Relaxed structures from a DFT study of an O vacancy near the interface of amorphous Al2O3 on amorphous In3GaZn2O8

They can include metastable forms and reference structures, such as a clean host or a free molecule. Learned potentials proposed many of the starting structures, and made any amorphous part.

A reaction's end (Al52Ga10H2In30O157Zn20), relaxed in r2SCAN:
271
Lattice="11 0 0 0 11 0 0 0 26.1985" pbc="T T T"
O 0.335 10.062 0.21
O 7.546 9.461 0.254
In 8.234 3.501 0.434
In 2.564 3.731 0.633
O 5.541 7.174 0.629
Zn 3.592 0.333 0.742
Zn 6.934 0.229 0.772
O 9.243 5.166 1.008
Ga 5.748 5.284 1.044
O 6.006 3.179 1.146
In 3.447 7.424 1.061
O 1.302 7.719 1.147
In 9.392 9.081 1.11
O 3.863 5.218 1.382
In 0.11 6.003 1.457
Zn 0.027 2.465 1.646
O 3.279 9.651 1.675
O 9.164 2.24 1.783
O 3.321 2.018 1.869
Zn 1.345 9.685 1.955
O 1.058 4.005 2.279
O 5.898 0.091 2.421
O 9.485 7.465 2.441
O 0.866 0.803 2.525
O 8.881 10.487 2.622
Zn 8.481 5.7 2.727
In 5.389 2.092 2.787
O 6.542 5.638 2.752
O 3.903 7.26 3.137
Ga 2.368 1.518 3.412
Zn 4.114 5.205 3.382
Ga 10.37 0.108 3.493
In 4.321 9.393 3.474
Zn 8.861 2.723 3.624
O 0.619 6.532 3.667
O 0.284 9.45 3.66
O 9.488 4.503 4.015
O 7.161 1.949 4.053
O 4.674 3.495 4.109
O 3.541 0.293 4.182
Ga 10.226 7.736 4.164
O 6.162 8.908 4.223
In 7.264 10.699 4.168
In 0.721 4.461 4.355
Zn 2.362 7.126 4.378
In 6.471 6.87 4.611
O 10.109 1.474 4.66
O 1.853 2.58 4.823
O 2.712 5.285 4.878
O 8.576 7.161 5.055
O 3.033 8.727 5.296
Zn 1.24 9.478 5.399
O 6.898 4.985 5.673
O 8.714 10.175 5.686
In 6.209 2.825 5.765
Zn 4.263 0.034 5.937
O 6.134 0.511 5.999
O 10.87 8.123 5.952
In 3.469 3.785 6.063
In 8.974 4.978 6.071
O 0.092 4.82 6.327
O 5.236 6.891 6.327
Zn 1.065 1.768 6.4
In 9.179 1.041 6.515
O 8.145 2.925 6.748
H 3.16 1.192 6.864
In 8.87 8.404 6.926
O 1.143 10.676 6.874
H 2.738 0.547 6.965
Zn 0.397 6.546 7.086
Zn 5.901 5.385 7.344
In 3.909 8.075 7.252
O 10.646 1.94 7.59
O 2.173 2.965 7.617
O 9.389 6.431 7.683
O 4.341 10.093 7.658
O 1.811 7.723 7.92
In 6.398 10.761 8.017
O 4.217 4.81 8.244
O 7.211 8.778 8.168
Ga 0.939 9.449 8.21
O 8.313 0.578 8.392
O 5.836 1.799 8.725
In 3.893 2.712 8.8
O 10.186 9.159 8.811
In 7.757 2.786 8.855
O 6.89 4.808 8.972
In 0.417 3.05 9.109
Zn 8.678 5.606 9.283
O 4.402 8.02 9.426
O 9.484 3.845 9.703
O 1.79 9.66 9.847
Zn 2.314 7.465 9.879
In 3.914 10.11 9.883
O 3.224 1.094 9.976
In 9.277 0.064 10.142
In 6.608 8.277 10.135
In 4.945 5.196 10.173
O 6.018 10.382 10.216
O 10.821 1.381 10.424
O 1.938 3.662 10.379
Ga 10.195 8.044 10.359
O 8.543 7.197 10.458
O 0.559 6.88 10.638
Zn 1.461 0.45 10.659
Zn 5.938 1.528 10.845
O 7.924 1.666 10.832
O 4.693 3.209 10.782
O 3.233 6.265 11.133
O 6.079 6.486 11.292
O 9.864 9.522 11.518
Ga 3.076 2.663 11.637
In 9.272 2.905 11.809
In 1.478 5.25 11.852
O 3.703 9.557 12.028
Zn 7.949 6.315 12.16
O 2.097 1.23 12.34
In 4.492 7.515 12.301
O 10.878 3.975 12.41
O 6.279 8.689 12.544
O 8 4.469 12.594
O 5.233 1.282 12.679
Zn 5.452 10.407 12.802
O 2.896 4.001 12.891
O 9.996 1.391 13.294
Ga 9.911 8.969 13.294
O 8.682 7.569 13.492
Ga 0.816 1.425 13.606
O 0.608 8.368 13.72
In 2.427 9.48 13.654
O 0.915 5.646 14.02
O 3.411 7.553 14.007
Al 10.953 4.208 14.141
Ga 5.857 2.08 14.187
O 5.683 3.925 14.225
Al 7.539 4.194 14.275
Zn 3.846 4.5 14.375
O 7.671 2.395 14.479
In 7.112 8.525 14.531
O 1.265 10.939 14.596
O 0.911 2.864 14.741
O 6.293 10.442 14.657
O 9.382 9.919 14.81
Al 0.736 7.08 14.936
O 9.439 4.486 15.023
In 9.128 1.075 15.211
O 7.276 5.697 15.333
O 3.044 9.396 15.724
O 10.194 7.249 15.846
Al 3.626 7.646 15.849
O 5.214 1.581 15.912
O 4.033 5.775 15.897
Al 8.957 5.968 15.942
O 5.611 7.688 15.904
O 1.906 6.896 16.212
Al 6.111 0.07 16.273
O 2.985 3.532 16.286
Al 9.745 8.955 16.298
Al 1.795 10.527 16.28
Al 5.76 5.855 16.364
Al 1.21 2.645 16.5
O 8.06 8.464 16.601
O 10.37 2.057 16.695
Al 2.353 5.2 16.685
O 7.797 0.393 16.776
O 2.043 1.147 16.883
O 0.257 9.723 16.942
Al 4.516 2.873 16.952
O 0.622 4.321 17.031
O 5.716 4.184 17.204
Al 9.757 3.585 17.383
O 5.469 9.853 17.378
O 8.866 5.167 17.522
Al 6.518 8.285 17.465
O 8.017 2.888 17.812
O 6.593 6.421 17.943
O 3.836 7.76 17.852
Al 7.241 4.46 18.1
O 2.562 10.265 18.221
Al 7.887 1.232 18.329
Al 4.062 9.415 18.335
O 2.521 5.316 18.441
O 4.184 2.046 18.453
Al 2.518 1.148 18.714
Al 0.804 9.633 18.679
O 1.404 2.591 18.806
Al 2.682 6.976 18.939
Al 1.077 4.39 19.075
O 6.439 0.623 19.156
O 10.168 3.509 19.178
O 1.299 8.013 19.159
O 6.791 8.569 19.227
O 10.122 9.111 19.281
O 9.296 0.901 19.357
O 0.006 5.773 19.439
Al 10.855 1.87 19.532
O 0.755 0.226 19.56
Al 7.176 6.836 19.672
O 7.465 4.762 19.856
Al 9.399 5.058 19.946
Al 10.629 7.457 19.906
Al 5.048 1.574 19.967
O 8.886 6.831 20.025
O 4.496 9.389 20.129
Al 6.343 10.023 20.273
Al 9.443 10.376 20.262
O 3.316 0.913 20.402
O 3.394 6.806 20.541
O 1.799 4.338 20.899
O 5.895 6.421 20.854
O 5.887 2.861 20.964
O 7.931 10.237 21.061
O 0.4 1.928 21.274
Al 6.104 4.667 21.306
Al 4.788 7.796 21.282
O 5.532 0.394 21.379
Al 0.913 0.213 21.465
O 2.038 9.845 21.542
Al 3.756 10.51 21.475
O 9.803 4.66 21.627
Al 2.907 5.522 21.638
O 0.11 7.45 21.621
O 10.368 10.431 21.742
O 6.127 8.81 21.96
Al 1.332 3.121 22.087
O 4.329 4.6 22.199
Al 6.482 1.698 22.298
Al 1.659 8.176 22.386
Al 0.072 5.777 22.523
O 3.587 8.289 22.575
Al 7.514 9.593 22.647
O 8.144 2.306 22.684
O 7.144 4.873 22.821
O 1.849 6.324 22.802
O 2.728 2.434 22.997
Al 8.784 4.114 22.974
O 0.598 4.062 23.339
O 3.938 10.929 23.29
O 0.976 0.436 23.428
Al 10.404 10.014 23.436
Al 4.114 3.416 23.503
O 8.931 8.914 23.471
O 6.986 0.095 23.554
O 5.561 2.403 23.679
O 9.775 5.9 23.769
Al 2.608 0.879 23.87
O 0.695 8.818 23.857
O 4.949 6.433 24.096
Al 6.502 5.763 24.233
Al 4.093 7.908 24.202
Al 8.533 1.535 24.259
Al 5.373 10.802 24.334
Al 9.193 7.392 24.419
O 9.799 0.332 24.578
O 9.303 3.367 24.602
O 7.498 7.119 24.838
O 5.335 9.099 24.815
Al 0.032 3.861 24.975
O 3.986 3.389 25.288
O 2.757 8.037 25.326
Al 0.494 0.612 25.378
O 2.312 0.646 25.549
Al 5.665 2.591 25.582
O 6.562 4.605 25.573
Al 0.963 8.405 25.618
O 7.444 1.781 25.652
O 5.168 0.762 25.819
O 10.207 7.779 25.799
Al 6.503 8.217 25.826
O 0.4 2.337 25.88
O 1.002 4.952 25.971

A reaction's end (Al52Ga10H2In30O157Zn20), relaxed in r2SCAN:
271
Lattice="11 0 0 0 11 0 0 0 26.1985" pbc="T T T"
O 0.357 9.997 0.191
O 7.541 9.405 0.26
In 8.25 3.477 0.438
In 2.59 3.717 0.65
O 5.555 7.084 0.65
Zn 6.949 0.178 0.8
Zn 3.63 0.298 0.785
O 9.237 5.136 1.064
Ga 5.753 5.207 1.102
In 3.478 7.366 1.138
In 9.402 9.034 1.094
O 6.011 3.138 1.174
O 1.328 7.664 1.177
In 0.115 5.968 1.448
O 3.895 5.119 1.542
Zn 0.048 2.466 1.596
O 3.308 9.593 1.69
O 9.195 2.231 1.78
O 3.337 2.01 1.911
Zn 1.373 9.656 1.938
O 1.061 4.011 2.252
O 5.851 0.076 2.424
O 0.831 0.768 2.406
O 9.502 7.436 2.45
O 8.845 10.46 2.564
In 5.411 2.069 2.825
O 6.554 5.53 2.812
Zn 8.491 5.697 2.775
O 3.994 7.201 3.202
Ga 10.349 0.097 3.39
Ga 2.274 1.5 3.379
In 4.313 9.379 3.531
Zn 8.933 2.723 3.618
Zn 4.173 4.986 3.564
O 0.267 9.441 3.612
O 0.634 6.503 3.72
O 7.245 1.927 4.016
O 9.547 4.496 4.103
O 6.198 8.873 4.146
In 7.243 10.691 4.145
O 3.287 0.179 4.187
Ga 10.239 7.729 4.161
In 0.756 4.415 4.342
O 4.773 3.29 4.351
Zn 2.41 7.067 4.355
O 10.081 1.402 4.606
In 6.39 6.853 4.591
O 1.639 2.52 4.739
O 2.776 5.229 4.944
O 8.547 7.106 5.04
O 3.043 8.665 5.295
Zn 1.279 9.498 5.308
H 3.884 2.425 5.55
O 6.796 4.948 5.732
O 8.598 10.232 5.743
O 5.944 0.482 5.791
In 6.359 2.78 5.757
O 10.803 8.237 5.935
Zn 3.977 0.188 5.954
In 8.935 5.05 6.064
H 3.705 2.077 6.23
Zn 1.256 1.645 6.413
O 0.341 4.948 6.448
O 5.303 7.04 6.416
In 9.268 1.075 6.499
O 8.336 3.024 6.706
O 1.438 10.687 6.785
In 8.776 8.462 6.895
In 2.474 4.871 6.962
Zn 0.276 6.77 7.164
In 3.939 8.273 7.264
Zn 5.894 5.506 7.386
O 9.329 6.47 7.648
O 10.807 1.697 7.654
O 2.168 2.931 7.658
O 4.217 10.357 7.667
In 6.335 10.883 7.83
O 5.818 2.227 7.874
O 1.833 7.823 7.928
O 4.16 4.861 8.236
O 7.179 8.94 8.193
Ga 0.971 9.589 8.172
O 8.205 0.741 8.324
In 3.945 2.664 8.697
In 7.721 2.879 8.796
O 10.199 9.257 8.759
O 6.847 4.883 8.995
In 0.372 3.01 9.123
Zn 8.668 5.673 9.305
O 4.44 8.231 9.453
O 9.474 3.901 9.634
Zn 2.309 7.58 9.877
O 1.761 9.752 9.854
In 3.873 10.269 9.914
O 3.109 1.228 9.983
In 9.184 0.093 10.055
O 5.934 10.761 10.068
In 4.977 5.183 10.235
In 6.612 8.463 10.173
O 1.917 3.739 10.322
Ga 10.213 8.135 10.335
O 8.553 7.284 10.424
O 10.701 1.439 10.48
O 4.774 3.136 10.649
O 0.569 6.954 10.622
Zn 1.326 0.457 10.712
O 7.873 1.787 10.761
Zn 5.989 1.552 11.058
O 3.26 6.325 11.055
O 6.083 6.549 11.302
Ga 3.041 2.663 11.525
O 9.905 9.597 11.507
In 9.293 2.932 11.771
In 1.494 5.298 11.799
O 3.679 9.644 12.05
Zn 7.951 6.347 12.11
In 4.495 7.6 12.242
O 2.043 1.272 12.322
O 10.895 4.02 12.365
O 6.292 8.852 12.421
O 7.995 4.493 12.55
O 5.153 1.35 12.794
O 2.991 4.049 12.758
Zn 5.356 10.471 12.919
O 9.978 1.455 13.317
Ga 9.905 9.001 13.268
O 8.654 7.612 13.449
Ga 0.798 1.442 13.62
O 0.593 8.374 13.722
In 2.396 9.485 13.664
O 0.967 5.654 13.997
O 3.45 7.58 13.979
Al 10.973 4.232 14.096
O 5.69 3.996 14.231
Al 7.564 4.234 14.243
Ga 5.834 2.159 14.268
Zn 3.835 4.554 14.312
O 7.656 2.435 14.498
In 7.108 8.538 14.507
O 1.254 10.961 14.61
O 0.944 2.904 14.718
O 6.257 10.424 14.691
O 9.379 9.939 14.798
Al 0.735 7.078 14.926
O 9.454 4.527 14.953
In 9.108 1.095 15.214
O 7.296 5.717 15.326
O 3.031 9.396 15.722
O 10.192 7.254 15.83
Al 3.633 7.65 15.835
O 4.034 5.777 15.877
Al 8.974 5.958 15.934
O 5.617 7.689 15.892
O 5.215 1.59 15.96
O 1.91 6.895 16.197
Al 6.105 0.07 16.306
O 2.988 3.534 16.29
Al 5.77 5.848 16.341
Al 9.744 8.964 16.281
Al 1.792 10.533 16.293
Al 1.22 2.652 16.477
O 8.06 8.485 16.59
O 10.379 2.066 16.666
Al 2.361 5.202 16.681
O 7.795 0.396 16.782
O 2.043 1.155 16.896
O 0.254 9.722 16.949
Al 4.506 2.887 16.984
O 0.629 4.309 17.051
O 5.722 4.186 17.2
Al 9.772 3.562 17.415
O 5.467 9.842 17.394
O 8.88 5.141 17.501
Al 6.528 8.278 17.462
O 8.025 2.873 17.829
O 3.839 7.751 17.85
O 6.609 6.415 17.931
Al 7.251 4.452 18.093
O 2.567 10.261 18.225
Al 7.895 1.218 18.348
O 2.534 5.308 18.438
Al 4.064 9.402 18.352
O 4.186 2.054 18.483
Al 2.524 1.143 18.731
Al 0.806 9.618 18.687
O 1.409 2.573 18.844
Al 2.695 6.965 18.944
Al 1.095 4.373 19.081
O 6.445 0.605 19.165
O 10.171 3.485 19.199
O 1.308 7.997 19.159
O 6.801 8.553 19.229
O 10.132 9.092 19.297
O 9.307 0.882 19.371
O 0.017 5.75 19.449
O 0.76 0.201 19.586
Al 10.867 1.851 19.569
Al 7.184 6.819 19.671
O 7.474 4.751 19.85
Al 10.64 7.436 19.913
Al 5.061 1.559 19.985
Al 9.408 5.039 19.96
O 8.896 6.811 20.027
O 4.504 9.367 20.143
Al 6.356 10 20.287
Al 9.462 10.358 20.282
O 3.328 0.892 20.417
O 3.405 6.788 20.547
O 1.822 4.312 20.901
O 5.907 6.4 20.859
O 5.91 2.838 20.98
O 7.946 10.214 21.075
O 0.415 1.895 21.307
Al 6.119 4.645 21.316
Al 4.8 7.773 21.297
O 5.545 0.373 21.39
Al 0.931 0.179 21.494
Al 3.773 10.493 21.489
O 9.809 4.632 21.634
Al 2.924 5.498 21.641
O 0.126 7.421 21.627
O 2.061 9.812 21.558
O 10.384 10.398 21.767
O 6.14 8.787 21.969
Al 1.366 3.091 22.092
O 4.343 4.575 22.202
Al 6.495 1.67 22.32
Al 1.678 8.141 22.398
Al 0.086 5.745 22.525
O 3.603 8.239 22.602
O 8.16 2.269 22.704
Al 7.53 9.562 22.661
O 7.16 4.84 22.832
O 1.862 6.29 22.808
O 2.752 2.409 23.021
Al 8.8 4.083 22.986
O 0.614 4.036 23.328
O 3.961 10.894 23.306
O 1.011 0.394 23.453
Al 4.134 3.402 23.522
O 8.943 8.871 23.489
Al 10.421 9.965 23.459
O 6.993 0.054 23.573
O 5.578 2.387 23.696
O 9.786 5.859 23.772
Al 2.641 0.852 23.9
O 0.718 8.77 23.87
O 4.964 6.371 24.118
Al 4.099 7.841 24.229
Al 8.555 1.5 24.28
Al 6.518 5.708 24.259
Al 9.204 7.345 24.432
Al 5.387 10.742 24.36
O 9.819 0.291 24.59
O 9.324 3.337 24.614
O 5.338 9.039 24.84
O 7.513 7.064 24.861
Al 0.062 3.821 24.963
O 4.008 3.375 25.309
Al 0.528 0.563 25.386
O 2.778 7.951 25.367
O 2.347 0.604 25.579
Al 5.685 2.554 25.597
O 6.576 4.545 25.594
Al 0.994 8.341 25.631
O 7.464 1.744 25.672
O 5.186 0.727 25.828
O 0.432 2.299 25.85
O 10.232 7.71 25.812
Al 6.503 8.15 25.849
O 1.019 4.92 25.959

A reaction's end (Al52Ga10H2In30O157Zn20), relaxed in r2SCAN:
271
Lattice="11 0 0 0 11 0 0 0 26.1985" pbc="T T T"
O 7.542 9.441 0.245
O 0.333 10.034 0.202
In 8.247 3.489 0.396
In 2.552 3.727 0.64
O 5.555 7.132 0.631
Zn 6.947 0.208 0.805
Zn 3.594 0.3 0.759
Ga 5.737 5.244 1.041
O 9.191 5.17 1.023
In 3.462 7.418 1.089
In 9.389 9.062 1.101
O 5.974 3.165 1.16
O 1.305 7.69 1.154
O 3.863 5.185 1.416
In 0.078 5.988 1.445
Zn 0.05 2.418 1.603
O 9.187 2.207 1.708
O 3.283 9.627 1.705
O 3.298 2.01 1.894
Zn 1.347 9.663 1.947
O 1.024 3.978 2.262
O 5.877 0.067 2.43
O 9.453 7.451 2.44
O 0.854 0.765 2.499
O 8.848 10.471 2.596
Zn 8.428 5.701 2.735
In 5.337 2.056 2.785
O 6.474 5.591 2.8
O 3.95 7.247 3.147
Ga 2.325 1.477 3.429
Zn 4.215 5.169 3.403
Ga 10.343 0.083 3.46
Zn 8.908 2.724 3.534
In 4.302 9.393 3.546
O 0.257 9.428 3.634
O 0.596 6.501 3.65
O 7.192 1.957 3.918
O 9.452 4.506 4.009
O 3.512 0.273 4.192
O 4.708 3.411 4.241
Ga 10.216 7.718 4.152
In 7.256 10.721 4.189
In 0.676 4.417 4.332
Zn 2.357 7.076 4.317
O 6.164 8.927 4.272
O 10.06 1.468 4.583
In 6.457 6.891 4.642
O 1.778 2.542 4.83
O 2.725 5.234 4.774
O 8.563 7.157 5.057
O 3.006 8.651 5.263
Zn 1.244 9.442 5.354
In 6.428 2.85 5.643
O 6.904 4.994 5.712
O 8.716 10.216 5.702
O 10.858 8.118 5.93
O 6.114 0.633 5.952
In 3.313 3.698 5.962
Zn 4.142 0.338 6.053
In 8.991 5.029 6.072
O 0.103 4.856 6.301
O 5.206 6.881 6.329
In 9.352 1.06 6.517
Zn 1.482 1.533 6.639
H 3.368 1.558 6.687
O 8.277 2.945 6.736
H 5.017 3.329 6.766
O 1.243 10.588 6.847
In 8.888 8.436 6.924
Zn 0.42 6.566 7.083
In 3.919 8.15 7.213
Zn 5.861 5.399 7.382
O 10.865 1.813 7.608
O 4.344 10.165 7.623
O 2.177 3.15 7.662
O 9.408 6.463 7.684
O 1.829 7.722 7.919
In 6.41 10.817 7.953
O 7.212 8.824 8.136
Ga 0.977 9.441 8.22
O 8.346 0.621 8.349
O 4.226 4.876 8.351
O 5.849 1.828 8.722
In 3.906 2.76 8.8
In 7.77 2.798 8.836
O 10.206 9.184 8.801
O 6.921 4.808 8.969
In 0.426 3.096 9.09
Zn 8.69 5.629 9.276
O 4.401 8.078 9.402
O 9.505 3.863 9.66
Zn 2.372 7.446 9.856
O 1.8 9.692 9.856
In 3.92 10.162 9.852
O 3.205 1.139 9.956
In 9.294 0.084 10.11
In 6.612 8.32 10.105
In 4.993 5.183 10.24
O 6.03 10.419 10.181
O 10.808 1.428 10.444
O 1.935 3.674 10.398
O 8.561 7.23 10.438
Ga 10.223 8.064 10.353
Zn 1.446 0.479 10.646
O 0.592 6.903 10.623
Zn 5.959 1.531 10.838
O 7.94 1.681 10.811
O 4.711 3.199 10.806
O 3.268 6.28 11.154
O 6.109 6.534 11.28
O 9.886 9.546 11.505
Ga 3.076 2.667 11.633
In 9.299 2.909 11.787
In 1.499 5.269 11.849
O 3.719 9.59 12.02
Zn 7.976 6.337 12.142
O 2.101 1.229 12.337
In 4.512 7.559 12.293
O 10.877 4.012 12.394
O 6.301 8.723 12.535
O 8.006 4.483 12.563
O 5.252 1.296 12.679
Zn 5.46 10.428 12.811
O 2.901 4.003 12.892
O 10.002 1.406 13.293
Ga 9.925 8.989 13.282
O 8.698 7.587 13.478
Ga 0.821 1.432 13.602
In 2.439 9.498 13.645
O 0.62 8.383 13.716
O 0.935 5.657 14.019
O 3.43 7.573 14.002
Al 10.963 4.225 14.124
Ga 5.867 2.104 14.183
O 5.697 3.95 14.21
Al 7.557 4.215 14.252
Zn 3.859 4.524 14.36
O 7.679 2.416 14.477
In 7.126 8.535 14.525
O 1.27 10.95 14.596
O 0.915 2.877 14.729
O 6.301 10.446 14.662
O 9.39 9.931 14.804
Al 0.747 7.093 14.931
O 9.446 4.507 14.993
In 9.128 1.086 15.204
O 7.287 5.714 15.322
O 3.05 9.407 15.723
O 10.203 7.257 15.84
Al 3.635 7.658 15.843
O 5.222 1.592 15.905
O 4.042 5.784 15.891
Al 8.97 5.971 15.933
O 5.62 7.697 15.902
O 1.915 6.904 16.209
Al 6.115 0.079 16.272
O 2.99 3.538 16.283
Al 9.752 8.963 16.291
Al 1.799 10.534 16.279
Al 5.772 5.862 16.354
Al 1.216 2.651 16.484
O 8.068 8.477 16.599
O 10.376 2.062 16.685
Al 2.362 5.207 16.68
O 7.801 0.401 16.775
O 2.046 1.155 16.883
Al 4.521 2.882 16.946
O 0.263 9.728 16.942
O 0.629 4.319 17.038
O 5.726 4.191 17.193
Al 9.765 3.579 17.393
O 5.476 9.861 17.381
O 8.874 5.161 17.509
Al 6.527 8.292 17.462
O 8.023 2.887 17.82
O 6.605 6.424 17.938
O 3.844 7.764 17.852
Al 7.248 4.462 18.093
O 2.568 10.271 18.222
Al 7.895 1.23 18.332
Al 4.069 9.42 18.335
O 4.194 2.05 18.448
O 2.529 5.318 18.436
Al 2.529 1.153 18.71
Al 0.809 9.631 18.678
O 1.411 2.585 18.822
Al 2.691 6.977 18.936
Al 1.087 4.386 19.071
O 6.448 0.621 19.161
O 10.172 3.502 19.184
O 1.306 8.011 19.158
O 6.798 8.568 19.227
O 10.127 9.104 19.28
O 9.302 0.895 19.361
O 0.013 5.766 19.442
Al 10.863 1.864 19.542
O 0.756 0.216 19.571
Al 7.183 6.834 19.668
O 7.469 4.763 19.851
Al 10.636 7.451 19.905
Al 5.057 1.573 19.96
Al 9.405 5.052 19.95
O 8.893 6.825 20.027
O 4.503 9.388 20.133
Al 6.352 10.02 20.276
Al 9.452 10.369 20.264
O 3.33 0.911 20.397
O 3.401 6.802 20.54
O 1.811 4.329 20.895
O 5.902 6.42 20.855
O 5.889 2.862 20.96
O 7.94 10.227 21.066
O 0.404 1.914 21.285
Al 6.109 4.665 21.303
Al 4.792 7.793 21.285
O 5.543 0.394 21.383
Al 0.917 0.199 21.474
Al 3.767 10.513 21.474
O 9.803 4.645 21.629
Al 2.914 5.515 21.635
O 0.119 7.441 21.621
O 2.053 9.839 21.55
O 10.375 10.411 21.747
O 6.129 8.808 21.967
Al 1.349 3.108 22.081
O 4.333 4.592 22.201
Al 6.474 1.705 22.293
Al 1.669 8.162 22.388
Al 0.078 5.763 22.521
O 3.592 8.266 22.585
O 8.139 2.283 22.686
Al 7.522 9.577 22.65
O 7.15 4.854 22.82
O 1.855 6.311 22.802
O 2.736 2.416 22.999
Al 8.786 4.084 22.971
O 0.612 4.052 23.328
O 3.954 10.915 23.293
O 0.987 0.416 23.437
Al 10.408 9.983 23.438
Al 4.113 3.41 23.509
O 8.935 8.887 23.472
O 7.004 0.076 23.576
O 5.558 2.394 23.684
O 9.787 5.882 23.77
Al 2.622 0.861 23.879
O 0.704 8.795 23.862
O 4.952 6.406 24.107
Al 6.505 5.737 24.235
Al 4.094 7.88 24.211
Al 8.496 1.468 24.251
Al 5.38 10.778 24.349
Al 9.197 7.366 24.422
O 9.798 0.302 24.574
O 9.31 3.349 24.597
O 7.503 7.09 24.841
O 5.336 9.073 24.823
Al 0.041 3.836 24.956
O 3.976 3.375 25.294
O 2.766 8.009 25.343
Al 0.504 0.582 25.363
O 2.323 0.603 25.555
Al 5.655 2.569 25.592
O 6.557 4.57 25.571
Al 0.971 8.376 25.624
O 7.432 1.762 25.656
O 5.163 0.743 25.829
O 0.432 2.314 25.846
O 10.212 7.746 25.806
Al 6.505 8.187 25.828
O 0.982 4.936 25.97
